Relaxed surfaces of Al5Te3P3 (Cc)

Miller indices refer to the conventional cell with roughly a = 13.4 Å, b = 12.1 Å, c = 7.0 Å, beta = 100.0°. A slab's termination, or an adsorbate's site, needn't be the most stable one. Unless it was free, the lattice is the bulk crystal's, which may come from another functional.

A (110) slab (20 Al, 12 P and 12 Te atoms), relaxed in r2SCAN with the first 22 atoms held:
44
Lattice="6.9374 0 0 1.2586 8.9442 0 0 0 31.3645" pbc="T T F"
Al 3.397 3.51 11.4
P 6.949 6.508 11.66
Al 2.311 7.149 12.152
Te 4.511 1.428 12.554
Al 7.044 2.083 12.949
P 3.48 5.224 13.056
Al 5.779 5.767 13.654
Te 1.224 0.027 13.938
P 6.966 3.872 14.57
Al 2.285 4.524 15.012
Te 5.951 7.698 15.321
Te 3.538 2.404 16.043
Al 5.929 3.331 16.674
Te 2.301 6.435 16.832
Te 7.006 1.049 17.516
Al 4.834 6.883 17.452
Al 2.46 1.755 18.387
P 5.876 4.962 18.397
Al 1.187 5.459 19.003
P 4.756 8.647 19.101
Al 5.753 0.198 19.714
P 2.408 3.607 19.869
Te 2.195 1.612 6.992
Te 1.049 5.563 7.733
Al 4.17 2.303 8.374
Te 5.743 0.253 8.545
Al 3.176 6.053 8.977
Al 1.237 1.049 9.348
P 4.639 4.293 9.477
Al 6.964 4.783 10.014
P 3.51 7.981 10.222
Al 5.795 8.393 10.795
P 1.141 2.862 10.906
Al 4.652 4.251 20.376
P 1.23 7.246 20.569
Al 3.549 7.928 21.044
Te 5.782 2.12 21.52
Al 1.398 2.818 21.852
P 4.654 6.025 22.03
Al 7.026 6.372 22.606
Te 2.657 0.803 22.842
P 1.04 4.39 23.481
Al 2.725 5.894 23.467
Te 1.299 7.857 24.412

A (010) slab (20 Al, 12 P and 12 Te atoms), relaxed in r2SCAN:
44
Lattice="6.9374 0 0 2.5172 13.1636 0 0 0 24.5913" pbc="T T F"
Te 5.839 5.689 6.986
P 3.657 12.408 7.046
Te 8.325 9.094 7.097
P 3.397 2.402 7.165
Al 3.107 0.183 7.741
Al 5.426 3.312 7.755
Al 3.529 10.246 7.865
Al 2.309 3.235 9.069
Te 2.309 5.863 9.095
Al 2.692 13.118 9.088
P 7.004 2.396 9.246
Al 4.868 6.58 9.22
P 4.891 8.973 9.333
Al 7.19 9.675 9.35
Te 7.158 12.334 9.519
Al 5.953 3.415 11.166
P 5.912 5.787 11.245
Te 3.543 2.329 11.286
P 8.317 8.93 11.342
Al 3.685 9.721 11.301
Te 3.758 12.292 11.283
Al 8.179 6.561 11.413
Al 4.711 6.561 13.178
P 4.848 8.93 13.249
Te 7.012 2.329 13.306
P 2.443 5.787 13.346
Al 7.154 9.721 13.291
Te 7.226 12.292 13.309
Al 2.484 3.415 13.425
Te 3.689 12.334 15.072
Al 3.721 9.675 15.241
P 3.535 2.396 15.345
P 8.359 8.973 15.258
Al 1.399 6.58 15.371
Al 5.777 3.235 15.522
Te 5.778 5.863 15.497
Al 6.161 13.118 15.503
Al 6.998 10.246 16.726
Al 1.958 3.312 16.837
Al 6.576 0.183 16.85
P 6.866 2.402 17.427
Te 4.857 9.094 17.494
P 7.126 12.408 17.546
Te 2.37 5.689 17.605

A (110) slab (40 Al, 24 P and 24 Te atoms), relaxed in r2SCAN with the first 48 atoms held:
88
Lattice="9.0324 0 0 -1.9333 13.7394 0 0 0 32.0867" pbc="T T F"
Al 2.982 3.995 11.4
Al 2.016 10.864 11.4
P 6.446 0.895 11.66
P 5.48 7.765 11.66
Al 6.435 5.578 12.152
Al 5.468 12.447 12.152
Te 1.075 2.602 12.554
Te 0.109 9.472 12.554
Al 2.077 0.185 12.949
Al 1.11 7.054 12.949
P 4.691 4.151 13.056
P 3.724 11.021 13.056
Al 5.549 1.95 13.654
Al 4.583 8.82 13.654
Te -0.77 5.662 13.938
Te -1.736 12.531 13.938
P 3.839 0.511 14.57
P 2.872 7.381 14.57
Al 3.831 5.238 15.012
Al 2.865 12.107 15.012
Te 7.485 2.05 15.321
Te 6.519 8.919 15.321
Te 1.907 3.701 16.043
Te 0.94 10.571 16.043
Al 3.158 1.463 16.674
Al 2.192 8.333 16.674
Te 5.726 5.488 16.832
Te 4.76 12.358 16.832
Te 1.049 0.078 17.516
Al 6.523 3.042 17.452
Te 0.082 6.947 17.516
Al 5.556 9.912 17.452
P 4.766 1.742 18.397
Al 1.114 4.678 18.387
P 3.799 8.612 18.397
Al 0.147 11.548 18.387
Al 4.604 6.455 19.003
Al 3.637 13.324 19.003
P 8.258 3.365 19.101
P 7.292 10.235 19.101
Al 0.031 1.2 19.714
Al -0.936 8.07 19.714
P 2.941 4.988 19.869
P 1.974 11.858 19.869
Al 3.893 2.852 20.314
Al 2.926 9.721 20.314
P 6.39 6.622 20.573
P 5.423 13.492 20.573
Te -0.085 11.696 7.015
Te 4.472 6.523 7.721
Te 3.685 13.475 7.739
Al 0.915 9.837 8.367
Te 0.102 1.298 8.5
Te -0.749 7.851 8.516
Al 1.671 3.425 8.637
Al 5.389 4.547 9.012
Al 4.499 11.448 8.974
Al -0.739 12.703 9.329
P 3.838 2.875 9.441
Al 0.391 5.542 9.442
P 2.956 9.749 9.478
Al 4.707 0.668 10.017
Al 3.762 7.532 10.034
P 7.378 4.493 10.215
P 6.468 11.351 10.204
Al 7.226 9.113 10.747
Al 8.14 2.293 10.773
P 1.047 13.007 10.903
P 2.077 6.167 10.991
Al 6.346 11.311 20.881
Al 7.351 4.445 21.07
Te 1.928 1.514 21.54
Te 0.965 8.385 21.503
Al 2.095 5.947 21.905
P 4.657 10.067 21.939
Al 1.183 12.902 21.888
P 5.507 3.282 21.985
Al 5.348 7.707 22.544
Te -0.818 11.321 22.836
Al 4.577 12.431 22.78
Te 0.144 4.524 22.922
P 3.541 6.617 23.535
Al 5.179 1.7 23.69
P 2.623 13.21 23.681
Al 5.096 4.919 23.844
Te 7.057 6.751 24.303
Te 6.587 12.972 24.356
Te 4.995 3.122 25.736

A (13-3) slab (60 Al, 36 P and 36 Te atoms), relaxed in r2SCAN with the first 44 atoms held:
132
Lattice="13.9587 0 0 -6.8267 19.7472 0 0 0 24.6008" pbc="T T F"
Al 3.908 3.213 11.143
Te 3.876 5.852 11.143
Al 6.171 0.022 11.172
P 6.162 2.405 11.24
Al -5.418 16.374 11.243
Te 13.125 2.354 11.317
Al 10.598 3.215 11.308
Te 10.645 5.854 11.264
Al 1.363 6.606 11.29
Te 8.507 8.936 11.326
P 1.454 8.988 11.301
Al -0.836 9.792 11.254
Te -0.681 12.343 11.328
P 6.209 12.412 11.293
P -3.131 15.601 11.31
P 3.937 15.6 11.26
Al 1.76 16.628 11.297
P 1.592 18.995 11.301
Al -3.075 13.188 11.401
Al 3.959 13.187 11.37
Te -5.403 18.927 11.397
Al 6.093 10.047 11.451
Al 5.159 16.405 13.149
Te 5.127 19.044 13.15
Al 2.66 9.819 13.249
Al 7.422 13.214 13.178
P 7.413 15.597 13.247
Al 9.441 0.05 13.296
Te 2.626 2.381 13.332
P 9.532 2.433 13.308
Al 7.242 3.237 13.26
Te 7.397 5.788 13.335
P 0.328 5.857 13.299
P -1.944 9.045 13.266
P 4.947 9.046 13.317
Al 9.838 10.072 13.304
P -4.289 12.439 13.308
Te 0.417 15.546 13.323
Al -2.11 16.407 13.315
Te -2.063 19.046 13.271
Al -1.922 6.632 13.376
Al 5.003 6.632 13.407
Te 2.675 12.371 13.403
Al 0.212 3.492 13.458
Te 3.38 5.352 6.315
Te -0.885 12.053 6.576
Te 1.639 18.989 7.006
Te -5.319 19.083 6.982
Te -0.834 2.584 7.067
Te -2.954 15.572 7.136
P 6.143 2.361 7.187
P 10.856 5.895 7.202
P 1.641 8.93 7.225
P 8.657 9.094 7.222
P 6.421 12.436 7.182
P 4.164 15.558 7.216
Al 4.063 3.296 7.649
Al -0.461 9.923 7.613
Al 6.11 0.159 7.749
Al 1.712 6.698 7.722
Al 4.361 13.3 7.733
Al 2.161 16.515 7.749
Al 8.826 6.837 7.816
Al 6.72 10.227 7.782
Al -5.138 16.687 7.795
Al 10.985 3.701 7.857
Te 6.921 5.688 8.986
Te 5.202 18.957 9.046
Al -1.919 6.591 9.109
Al 9.824 9.822 9.11
Te -4.095 12.454 9.066
Al 7.244 3.14 9.182
Al 0.401 3.383 9.183
Al 2.493 9.673 9.247
Te 2.495 12.357 9.24
Al 7.332 13.16 9.245
P 2.632 2.433 9.293
P 9.545 2.45 9.29
P 0.326 5.744 9.341
Te 5.047 8.902 9.293
P -1.902 8.958 9.286
Te 0.416 15.434 9.315
P 7.368 15.57 9.312
Al 5.093 16.389 9.255
Al -4.241 19.741 9.255
Al 9.671 0.051 9.388
Al -2.052 16.504 9.353
P -1.962 18.894 9.389
Te -0.788 12.418 15.028
P 6.091 2.479 15.229
P 3.747 5.816 15.228
P 1.463 9.032 15.179
P 13.038 2.542 15.337
Al 10.728 3.312 15.286
Al 1.484 6.636 15.262
Al -0.832 9.757 15.263
Al 5.995 9.805 15.334
Te 5.944 12.468 15.312
Al -3.278 13.308 15.33
P -3.182 15.68 15.284
Al -5.502 16.485 15.301
P 1.546 19.022 15.285
Al 6.143 0.09 15.418
Al 3.892 3.433 15.415
Te 8.535 8.987 15.428
Te 3.895 15.562 15.401
Al 13.071 0.128 15.51
Te 10.765 5.857 15.474
Al 1.487 16.657 15.488
Te -5.309 19.025 15.491
Al 9.879 0.332 16.746
Al 7.599 3.475 16.726
Al 0.567 3.605 16.844
Al 2.887 9.913 16.802
Al -1.568 16.566 16.775
Al 5.547 17.03 16.818
Al 5.092 6.797 16.852
Al 9.98 10.568 16.927
Al 0.634 13.422 16.916
Al 7.688 13.623 16.855
P 9.658 2.566 17.274
P 4.985 9.074 17.33
P -4.201 12.783 17.438
P 0.471 15.684 17.393
P 7.474 15.842 17.362
Te 2.736 2.478 17.522
Te 0.379 6.037 17.52
P 5.077 19.2 17.456
Te -1.91 9.258 17.572
Te -1.787 18.955 17.584
Te 6.939 5.551 18.094
Te 2.45 12.079 18.102

A (30-1) slab (60 Al, 36 P and 36 Te atoms), relaxed in r2SCAN with the first 44 atoms held:
132
Lattice="12.1127 0 0 0 22.5385 0 0 0 24.6929" pbc="T T F"
Al 2.862 8.435 11.182
Al 11.092 8.459 11.193
P 0.948 9.878 11.223
Te 5.056 9.955 11.214
Al 3.195 19.704 11.182
Al 7.077 19.728 11.193
P 5.108 21.147 11.223
Te 1 21.224 11.214
Al 6.947 2.748 11.267
Te 9.206 4.091 11.307
P 5.056 4.192 11.35
Te 0.94 4.293 11.337
P 9.135 9.874 11.258
Al 11.222 14.017 11.267
Te 8.963 15.36 11.307
P 1.001 15.461 11.35
Te 5.116 15.562 11.337
P 9.034 21.143 11.258
Al 3.06 2.893 11.369
Al 2.997 14.163 11.369
Al 7.221 8.432 11.485
Al 10.948 19.701 11.485
Al 5.036 0.005 13.219
P 7.005 1.424 13.249
Te 11.112 1.501 13.24
Al 1.021 11.274 13.219
Al 9.251 11.25 13.208
P 11.164 12.693 13.249
Te 7.057 12.77 13.24
Al 8.918 22.519 13.208
P 3.079 1.42 13.283
Al 5.166 5.564 13.293
Te 2.907 6.906 13.333
P 2.977 12.689 13.283
Al 0.891 16.833 13.293
Te 3.15 18.175 13.333
Al 9.053 5.709 13.395
P 7.057 7.007 13.376
Te 11.173 7.108 13.363
Al 9.116 16.978 13.395
P 11.112 18.277 13.376
Te 6.996 18.378 13.363
Al 4.892 11.248 13.511
Al 1.164 22.517 13.511
Te 4.988 8.916 6.082
Te 1.068 20.186 6.082
Te 9.137 9.858 6.978
Te 9.032 21.127 6.978
Te 5.083 4.391 7.104
P 0.91 4.49 7.117
Te 0.973 15.661 7.104
P 5.146 15.759 7.117
P 9.098 4.369 7.201
P 1.084 9.9 7.166
P 9.071 15.639 7.201
P 4.973 21.17 7.166
Al 3.046 8.649 7.457
Al 3.01 19.918 7.457
Al 11.294 8.773 7.682
Al 6.875 20.042 7.682
Al 2.749 3.3 7.753
Al 11.096 3.288 7.784
Al 3.308 14.569 7.753
Al 7.073 14.558 7.784
Al 7.312 3.1 7.894
Al 10.857 14.369 7.894
Te 11.331 1.132 9.017
Te 6.838 12.401 9.017
Te 7.037 7.3 9.103
Al 0.876 11.093 9.142
Te 11.132 18.57 9.103
Al 5.18 22.362 9.142
Al 1.03 5.691 9.175
Al 9.151 5.69 9.152
Al 9.108 11.203 9.199
Al 5.026 16.96 9.175
Al 9.018 16.959 9.152
Al 9.061 22.472 9.199
Te 2.921 1.231 9.267
P 11.14 7.035 9.255
P 2.986 7.068 9.272
Te 3.135 12.5 9.267
P 3.071 18.337 9.272
P 7.029 18.305 9.255
P 7.07 1.312 9.351
P 11.099 12.581 9.351
Al 4.941 5.721 9.476
Al 1.116 16.99 9.476
Te 0.995 4.283 15.078
Te 5.062 15.552 15.078
Al 7.06 2.818 15.249
P 5.076 4.17 15.239
Al 11.109 14.087 15.249
P 0.981 15.439 15.239
Al 3.168 2.704 15.31
P 9.036 4.198 15.254
Al 2.889 13.973 15.31
P 9.133 15.467 15.254
Al 6.979 8.375 15.363
Te 9.301 9.704 15.414
Te 0.964 9.932 15.447
P 5.089 9.855 15.421
Al 11.19 19.644 15.363
Te 8.868 20.974 15.414
P 0.967 21.124 15.421
Te 5.092 21.201 15.447
Al 3.088 8.526 15.489
Al 2.969 19.795 15.489
Al 10.979 2.817 15.576
Al 7.19 14.086 15.576
Al 5.02 5.979 16.746
Al 1.036 17.249 16.746
Al 0.873 0.435 16.877
Al 9.24 0.526 16.932
Al 8.918 5.873 16.872
Al 1.111 6.081 16.928
Al 5.184 11.704 16.877
Al 8.929 11.795 16.932
Al 9.251 17.143 16.872
Al 4.945 17.351 16.928
P 6.984 7.083 17.343
P 11.185 18.352 17.343
P 3.118 7.13 17.421
P 2.939 18.4 17.421
Te 3.043 1.52 17.605
Te 7.058 1.629 17.554
P 11.129 1.604 17.582
Te 3.014 12.789 17.605
P 7.04 12.873 17.582
Te 11.111 12.898 17.554
Te 11.021 6.732 18.095
Te 7.148 18.001 18.095
